Relaxed surfaces of Os2Ti5O2 (P4/mmm)

Miller indices refer to the conventional cell with roughly a = 3.0 Å, c = 24.6 Å. A slab's termination, or an adsorbate's site, needn't be the most stable one. Unless it was free, the lattice is the bulk crystal's, which may come from another functional.

A (001) slab (8 O, 8 Os and 20 Ti atoms), relaxed in RPBE with the first 18 atoms held:
36
Lattice="4.3419 0 0 0 4.3419 0 0 0 37.7683" pbc="T T F"
O 0 0 6.106
O 2.171 2.171 6.106
Ti 2.171 0 6.52
Ti 0 2.171 6.52
Ti 0 0 8.293
Ti 2.171 2.171 8.293
Os 2.171 0 9.809
Os 0 2.171 9.809
Ti 0 0 11.392
Ti 2.171 2.171 11.392
Os 2.171 0 12.958
Os 0 2.171 12.958
Ti 0 0 14.525
Ti 2.171 2.171 14.525
Os 2.171 0 16.108
Os 0 2.171 16.108
Ti 0 0 17.625
Ti 2.171 2.171 17.625
Ti 2.171 0 19.444
Ti 0 2.171 19.444
O 0 0 19.814
O 2.171 2.171 19.814
O 2.171 0 21.704
O 0 2.171 21.704
Ti 0 0 22.085
Ti 2.171 2.171 22.085
Ti 2.171 0 23.895
Ti 0 2.171 23.895
Os 0 0 25.426
Os 2.171 2.171 25.426
Ti 2.171 0 26.958
Ti 0 2.171 26.958
Ti 0 0 28.728
Ti 2.171 2.171 28.728
O 2.171 0 29.144
O 0 2.171 29.144

A (001) slab with H added as an adsorbate (1 H, 16 O, 16 Os and 40 Ti atoms), relaxed in RPBE with the first 40 atoms held:
73
Lattice="4.3419 4.3419 0 -4.3419 4.3419 0 0 0 37.7683" pbc="T T F"
O 0 2.171 6.115
O -2.171 4.342 6.115
O 2.171 4.342 6.115
O 0 6.513 6.115
Ti 0 0 6.53
Ti -2.171 2.171 6.53
Ti 2.171 2.171 6.53
Ti 0 4.342 6.53
Ti 0 2.171 8.301
Ti -2.171 4.342 8.301
Ti 2.171 4.342 8.301
Ti 0 6.513 8.301
Os 0 0 9.832
Os -2.171 2.171 9.832
Os 2.171 2.171 9.832
Os 0 4.342 9.832
Ti 0 2.171 11.366
Ti -2.171 4.342 11.366
Ti 2.171 4.342 11.366
Ti 0 6.513 11.366
Ti 0 0 13.176
Ti -2.171 2.171 13.176
Ti 2.171 2.171 13.176
Ti 0 4.342 13.176
O 0 2.171 13.565
O -2.171 4.342 13.565
O 2.171 4.342 13.565
O 0 6.513 13.565
O 0 0 15.451
O -2.171 2.171 15.451
O 2.171 2.171 15.451
O 0 4.342 15.451
Ti 0 2.171 15.826
Ti -2.171 4.342 15.826
Ti 2.171 4.342 15.826
Ti 0 6.513 15.826
Ti 0 0 17.643
Ti -2.171 2.171 17.643
Ti 2.171 2.171 17.643
Ti 0 4.342 17.643
Os 0 2.171 19.162
Os -2.171 4.342 19.163
Os 2.171 4.342 19.163
Os 0 6.513 19.163
Ti 0 0 20.745
Ti -2.171 2.171 20.745
Ti 2.171 2.171 20.745
Ti 0 4.342 20.745
Os 0 2.171 22.308
Os -2.171 4.342 22.31
Os 2.171 4.342 22.31
Os 0 6.513 22.312
Ti 0 4.343 23.882
Ti -2.17 6.513 23.882
Ti 2.17 6.513 23.882
Ti 0 8.683 23.882
Os 0 2.171 25.451
Os -2.171 4.342 25.462
Os 2.171 4.342 25.462
Os 0 6.513 25.468
Ti 0 0.014 26.973
Ti -2.157 2.171 26.973
Ti 2.157 2.171 26.973
Ti 0 4.328 26.973
Ti -2.171 4.342 28.766
Ti 2.171 4.342 28.766
Ti 0 6.513 28.764
Ti 0 2.171 28.977
O 0 4.39 29.111
O -2.123 6.513 29.111
O 2.123 6.513 29.111
O 0 8.635 29.111
H 0 2.171 30.736

A (001) slab with H added as an adsorbate (1 H, 16 O, 16 Os and 40 Ti atoms), relaxed in RPBE with the first 36 atoms held:
73
Lattice="4.3419 4.3419 0 -4.3419 4.3419 0 0 0 37.7683" pbc="T T F"
O 0 0 6.106
O -2.171 2.171 6.106
O 2.171 2.171 6.106
O 0 4.342 6.106
Ti 0 2.171 6.52
Ti -2.171 4.342 6.52
Ti 2.171 4.342 6.52
Ti 0 6.513 6.52
Ti 0 0 8.293
Ti -2.171 2.171 8.293
Ti 2.171 2.171 8.293
Ti 0 4.342 8.293
Os 0 2.171 9.809
Os -2.171 4.342 9.809
Os 2.171 4.342 9.809
Os 0 6.513 9.809
Ti 0 0 11.392
Ti -2.171 2.171 11.392
Ti 2.171 2.171 11.392
Ti 0 4.342 11.392
Os 0 2.171 12.958
Os -2.171 4.342 12.958
Os 2.171 4.342 12.958
Os 0 6.513 12.958
Ti 0 0 14.525
Ti -2.171 2.171 14.525
Ti 2.171 2.171 14.525
Ti 0 4.342 14.525
Os 0 2.171 16.108
Os -2.171 4.342 16.108
Os 2.171 4.342 16.108
Os 0 6.513 16.108
Ti 0 0 17.625
Ti -2.171 2.171 17.625
Ti 2.171 2.171 17.625
Ti 0 4.342 17.625
Ti 0 2.171 19.444
Ti -2.171 4.342 19.444
Ti 2.171 4.342 19.444
Ti 0 6.513 19.444
O 0 0 19.81
O -2.171 2.171 19.811
O 2.171 2.171 19.811
O 0 4.342 19.812
O 0 2.171 21.705
O -2.171 4.342 21.705
O 2.171 4.342 21.705
O 0 6.513 21.705
Ti 0 0 22.081
Ti -2.171 2.171 22.086
Ti 2.171 2.171 22.086
Ti 0 4.342 22.082
Ti 0 2.174 23.9
Ti -2.168 4.342 23.9
Ti 2.168 4.342 23.9
Ti 0 6.51 23.9
Os 0 0 25.418
Os -2.171 2.171 25.433
Os 2.171 2.171 25.433
Os 0 4.342 25.443
Ti 0 2.155 26.963
Ti -2.186 4.342 26.963
Ti 2.186 4.342 26.963
Ti 0 6.528 26.963
Ti -2.171 2.171 28.753
Ti 2.171 2.171 28.753
Ti 0 4.342 28.753
Ti 0 0 28.97
O 0 2.219 29.102
O -2.123 4.342 29.102
O 2.123 4.342 29.102
O 0 6.465 29.102
H 0 0 30.73
